Relaxed surfaces of GaCu2Na3O6 (C2/m)

Miller indices refer to the conventional cell with roughly a = 5.8 Å, b = 8.4 Å, c = 5.8 Å, beta = 115.0°. A slab's termination, or an adsorbate's site, needn't be the most stable one. Unless it was free, the lattice is the bulk crystal's, which may come from another functional.

A (10-1) slab (10 Cu, 5 Ga, 15 Na and 30 O atoms), relaxed in r2SCAN with the first 12 atoms held:
60
Lattice="6.2188 0 0 0 8.3481 0 0 0 25.1363" pbc="T T F"
O 4.428 1.429 12.405
O 4.428 6.919 12.405
O 1.954 4.174 12.532
Na 0.073 0 12.568
Ga 3.182 0 12.568
Na 0.073 2.762 12.568
Cu 3.182 2.777 12.568
O 4.41 4.174 12.604
Na 0.073 5.586 12.568
Cu 3.182 5.571 12.568
O 1.936 1.429 12.732
O 1.936 6.919 12.732
O 1.254 1.444 7.413
O 1.254 6.904 7.413
Na 3.132 2.767 7.513
Na 3.132 5.581 7.513
Na 3.106 0 7.555
Cu 0.005 2.777 7.606
Cu 0.005 5.571 7.606
O 4.983 1.421 7.66
O 5.005 4.174 7.702
O 4.983 6.927 7.66
Ga 0.063 0 7.786
O 1.245 4.174 7.789
O 0.334 0 9.892
O 2.825 2.744 9.876
Ga 1.548 4.174 9.87
O 2.825 5.605 9.876
Cu 1.587 1.403 10.042
Cu 1.587 6.945 10.042
O 2.814 0 10.073
Na 4.67 1.431 10.059
Na 4.674 4.174 10.129
Na 4.67 6.917 10.059
O 0.338 2.732 10.222
O 0.338 5.616 10.222
O 6.026 2.732 14.914
O 6.026 5.616 14.914
Na 1.691 4.174 15.008
O 3.55 0 15.064
Na 1.694 1.431 15.077
Cu 4.777 1.403 15.094
Na 1.694 6.917 15.077
Cu 4.777 6.945 15.094
O 6.03 0 15.244
O 3.54 2.744 15.261
Ga 4.816 4.174 15.266
O 3.54 5.605 15.261
O 5.119 4.174 17.347
Ga 0.083 0 17.35
O 1.359 4.174 17.434
O 1.381 1.421 17.476
Cu 0.14 2.777 17.53
Cu 0.14 5.571 17.53
O 1.381 6.927 17.476
Na 3.258 0 17.581
Na 3.232 2.767 17.623
Na 3.232 5.581 17.623
O 5.111 1.444 17.723
O 5.111 6.904 17.723
